Relaxed structures from a DFT study of the aqueous equilibrium [Pb(HO2)(H2O)5]⁺ + HO2⁻ ⇌ [Pb(HO2)(H2O2)(OH)(H2O)] + 3 H2O; ligand, in any protonation state: peroxide

They can include metastable forms and fragments. Learned potentials proposed many of the starting structures.

A dissolved species (6 H, 6 O and 1 Pb atoms, singlet), relaxed in B3LYP-D4 in a continuum of water:
13
pbc="F F F"
Pb -0.466 -1.104 0.073
O 1.261 0.03 1.161
O 2.54 -0.065 0.462
O -0.907 0.799 -1.211
O -1.84 1.723 -0.571
O 1.399 -1.075 -1.752
O -1.661 0.457 1.79
H -2.497 0.07 2.094
H 1.69 -1.978 -1.957
H 3.011 -0.76 0.954
H -2.683 1.531 -1.016
H 2.064 -0.726 -1.105
H -1.912 1.098 1.078

A dissolved species (4 H, 5 O and 1 Pb atoms, singlet), relaxed in B3LYP-D4 in a continuum of water:
10
pbc="F F F"
Pb 1.098 -1.194 -0.404
O 1.722 1.038 -0.374
O 0.571 1.937 -0.418
O -0.207 -2.065 2.197
O 0.451 -0.835 1.755
O -1.108 -0.104 -0.926
H -0.76 0.818 -0.814
H 0.732 2.444 -1.233
H -1.15 -1.857 2.081
H -1.347 -0.182 -1.864

A dissolved species (2 H, 4 O and 1 Pb atoms, singlet), relaxed in B3LYP-D4 in a continuum of water:
7
pbc="F F F"
Pb 1.004 0.312 1.851
O -0.954 1.124 1.066
O -1.729 0.223 0.216
O 1.32 -0.979 0.001
O 0.465 -0.65 -1.132
H -1.052 -0.1 -0.427
H 0.946 0.07 -1.575

A dissolved species (4 H, 5 O and 1 Pb atoms, singlet), relaxed in B3LYP-D4 in a continuum of water:
10
pbc="F F F"
Pb -1.175 -0.24 0.865
O -0.567 -1.483 -0.934
O -0.398 -2.855 -0.455
O 1.665 1.332 -0.143
O 1.458 0.368 0.911
O -0.841 1.476 -0.578
H -1.208 -3.292 -0.767
H 1.613 0.889 1.721
H -1.233 2.283 -0.209
H 0.686 1.522 -0.411

A dissolved species (4 H, 5 O and 1 Pb atoms, singlet), relaxed in B3LYP-D4 in a continuum of water:
10
pbc="F F F"
Pb 0.411 1.913 0.211
O -1.543 1.411 -0.806
O -1.826 0.042 -1.23
O -0.276 -1.268 0.548
O -0.251 -0.182 1.532
O 1.354 -0.038 -0.889
H -1.348 -0.528 -0.561
H 0.44 -0.454 2.161
H 2.274 -0.174 -0.612
H 0.764 -0.723 -0.354

A dissolved species (2 H, 4 O and 1 Pb atoms, singlet), relaxed in B3LYP-D4 in a continuum of water:
7
pbc="F F F"
Pb -0.956 -0.643 0.641
O 0.611 0.934 1.214
O -0.285 1.994 0.718
O 0.863 -1.614 -1.102
O -0.159 -0.632 -1.514
H -0.614 2.404 1.537
H 0.539 -2.444 -1.494

A dissolved species (4 H, 5 O and 1 Pb atoms, singlet), relaxed in B3LYP-D4 in a continuum of water:
10
pbc="F F F"
Pb 0.699 0.244 1.25
O -0.835 -1.388 0.893
O -0.222 -2.635 1.346
O -0.002 0.728 -2.039
O 1.109 0.057 -1.409
O -0.864 1.53 0.22
H -0.648 -2.783 2.208
H -0.451 1.15 -1.21
H 1.868 0.63 -1.628
H -0.656 2.466 0.369

A dissolved species (6 H, 6 O and 1 Pb atoms, singlet), relaxed in B3LYP-D4 in a continuum of water:
13
pbc="F F F"
Pb -0.174 1.138 -0.451
O 0.011 -0.815 -2.777
O 0.797 -0.629 -1.557
O 0.449 0.113 1.553
O -0.587 -0.748 2.115
O -2.086 -0.641 -0.121
O 2.372 1.727 0.005
H -0.66 -1.464 -2.505
H 2.644 1.258 0.812
H -1.757 -0.851 0.789
H -0.966 -0.202 2.826
H -2.945 -0.211 0.011
H 2.902 1.324 -0.701

A dissolved species (6 H, 6 O and 1 Pb atoms, singlet), relaxed in B3LYP-D4 in a continuum of water:
13
pbc="F F F"
Pb 0.324 -1.016 -0.146
O -1.007 1.52 -1.57
O 0.334 1.018 -1.286
O 0.444 0.188 1.807
O -0.238 -0.632 2.809
O -2.201 -0.273 0.047
O 2.842 -0.213 -0.28
H -1.136 1.29 -2.506
H -1.158 -0.319 2.754
H -2.788 -0.884 -0.425
H -2.039 0.472 -0.584
H 3.276 -0.557 -1.077
H 3.345 -0.596 0.458

A dissolved species with 12 outer waters (28 H, 17 O and 1 Pb atoms, singlet), relaxed in B3LYP-D4 in a continuum of water:
46
pbc="F F F"
Pb 0.947 -0.585 -2.23
O 1.934 1.378 -1.552
O 1.915 2.311 -2.676
O 0.825 -2.489 0.157
O 1.211 -1.093 0
O -1.243 0.542 -1.8
H -1.141 1.476 -2.129
H 2.563 3.005 -2.368
H -0.174 -2.454 0.184
H -1.912 0.095 -2.389
O 1.01 -0.928 4.281
H 0.304 -1.021 4.939
H 1.041 -1.798 3.815
O 0.78 2.675 0.476
H 0.606 1.97 1.138
H 1.176 2.182 -0.298
O -1.697 -3.813 2.759
H -0.729 -3.655 2.87
H -2.114 -3.362 3.509
O 1.013 -3.22 2.763
H 1.678 -3.914 2.894
H 1.069 -2.961 1.805
O -2.235 0.215 0.77
H -1.424 0.334 1.321
H -1.928 0.438 -0.139
O 3.667 4.114 -1.715
H 3.633 4.973 -2.161
H 3.377 4.291 -0.782
O -0.687 3.044 -2.64
H -0.975 3.225 -3.547
H 0.29 2.874 -2.706
O 2.757 4.456 0.837
H 3.39 4.122 1.49
H 2.024 3.779 0.812
O -2.914 -3.223 -2.003
H -2.533 -2.998 -1.115
H -2.273 -3.829 -2.405
O 0.229 0.402 1.957
H 0.484 0.015 2.825
H 0.619 -0.206 1.263
O -1.852 -2.448 0.369
H -2.075 -1.499 0.562
H -1.927 -2.929 1.229
O -3.018 -0.821 -3.291
H -2.709 -0.945 -4.201
H -2.982 -1.724 -2.879

A dissolved species with 12 outer waters (28 H, 17 O and 1 Pb atoms, singlet), relaxed in B3LYP-D4 in a continuum of water:
46
pbc="F F F"
Pb 2.005 0.521 -0.518
O 0.253 -1.012 -0.649
O 0.671 -2.273 -0.054
O -0.505 2.609 -1.749
O 0.075 1.418 -2.323
O 0.67 2.142 0.463
H -0.016 -2.423 0.643
H -0.077 2.58 -0.815
H 0.712 1.775 -3.011
H 1.236 2.843 0.822
O 1.883 2.095 -4.139
H 2.567 2.677 -3.776
H 2.288 1.187 -4.146
O 0.257 -0.688 6.042
H 0.233 -0.672 5.055
H 1.172 -0.922 6.26
O -1.293 1.319 2.031
H -1.694 0.637 1.439
H -0.536 1.677 1.476
O -1.323 -2.489 1.835
H -1.782 -3.318 2.041
H -1.975 -1.916 1.38
O 2.735 -0.486 -4.075
H 3.394 -0.632 -3.379
H 1.918 -0.961 -3.76
O -2.252 -0.488 0.152
H -1.347 -0.656 -0.229
H -2.638 0.248 -0.38
O -3.331 3.059 1.388
H -3.009 3.973 1.392
H -2.573 2.516 1.721
O 0.148 -0.625 3.282
H -0.376 0.148 2.946
H -0.332 -1.397 2.909
O 0.449 -1.689 -3.261
H 0.589 -2.649 -3.132
H 0.317 -1.37 -2.327
O -3.12 1.822 -1.132
H -3.277 2.324 -0.3
H -2.227 2.121 -1.418
O 0.759 -4.227 -2.006
H 1.653 -4.601 -1.988
H 0.738 -3.584 -1.256
O 2.41 -0.383 1.837
H 1.58 -0.474 2.385
H 2.971 0.241 2.324

A dissolved species with 12 outer waters (30 H, 18 O and 1 Pb atoms, singlet), relaxed in B3LYP-D4 in a continuum of water:
49
pbc="F F F"
Pb -0.096 -1.949 -0.517
O 1.195 -0.843 1.124
O 2.549 -1.37 1.011
O -0.786 -0.035 -1.681
O -2.235 0.028 -1.792
O 2.025 -0.968 -1.674
O -2.05 -1.359 1.04
H -1.975 -1.462 2.017
H 2.213 -1.399 -2.541
H 2.539 -2.125 1.652
H -2.368 0.417 -2.697
H 2.688 -1.27 -1.028
H -2.385 -0.442 0.917
O 0.204 2.401 -1.202
H 0.732 2.267 -0.382
H -0.21 1.507 -1.359
O 2.32 -3.235 3.034
H 1.712 -2.597 3.477
H 1.766 -3.999 2.812
O 0.784 -1.053 3.758
H -0.174 -1.216 3.902
H 0.867 -0.942 2.769
O 1.652 2.474 -3.502
H 1.2 2.498 -2.615
H 2.576 2.255 -3.308
O -2.379 1.097 -4.304
H -1.454 0.811 -4.496
H -2.934 0.603 -4.925
O -1.982 -1.181 3.797
H -2.147 -0.204 3.705
H -2.671 -1.526 4.384
O 0.22 0.192 -4.182
H -0.112 0.017 -3.258
H 0.779 0.998 -4.065
O 0.568 1.79 3.722
H 0.964 1.907 2.827
H 0.711 0.835 3.903
O 2.105 -1.791 -4.285
H 1.385 -1.116 -4.373
H 1.678 -2.643 -4.463
O -2.139 1.468 3.257
H -2.281 1.456 2.289
H -1.179 1.669 3.382
O -2.899 1.272 0.491
H -2.7 0.962 -0.431
H -3.862 1.375 0.522
O 1.584 1.761 1.127
H 1.459 0.762 1.086
H 2.541 1.903 1.071

A dissolved species with 12 outer waters (30 H, 18 O and 1 Pb atoms, singlet), relaxed in B3LYP-D4 in a continuum of water:
49
pbc="F F F"
Pb -0.839 -0.781 -1.577
O 0.216 1.154 -0.856
O -0.217 2.18 -1.799
O -1.132 -2.666 0.947
O -0.82 -1.267 0.709
O -2.808 1.265 -1.176
H -2.17 1.945 -1.465
H 0.643 2.542 -2.14
H -2.035 -2.775 0.536
H -3.554 1.325 -1.792
O 1.582 -1.484 -1.915
H 1.621 -2.283 -2.464
H 2.02 -1.738 -1.058
O 4.615 -0.519 -0.544
H 4.055 -1.277 -0.263
H 4.849 -0.711 -1.465
O -4.879 -1.262 1.582
H -4.157 -0.582 1.621
H -5.658 -0.789 1.253
O 1.34 -0.998 2.29
H 0.514 -1.018 1.736
H 1.591 -0.048 2.359
O 2.738 -2.323 0.402
H 2.211 -3.155 0.338
H 2.297 -1.809 1.131
O 2.832 1.606 -0.31
H 3.427 0.831 -0.446
H 1.909 1.305 -0.518
O 2.241 3.133 -2.515
H 2.67 2.631 -1.78
H 2.597 2.745 -3.328
O 2.015 1.723 2.377
H 1.087 1.995 2.187
H 2.437 1.74 1.489
O -0.54 2.27 1.419
H -1.304 1.731 1.707
H -0.256 1.823 0.567
O -2.737 0.429 1.497
H -2.904 0.82 0.613
H -2.045 -0.262 1.295
O -3.564 -2.878 -0.172
H -3.556 -2.448 -1.041
H -4.126 -2.295 0.401
O 0.875 -4.349 0.167
H 0.754 -4.579 -0.767
H 0.114 -3.754 0.385
O -1.5 4.604 0.294
H -1.168 3.78 0.728
H -1.282 4.476 -0.641
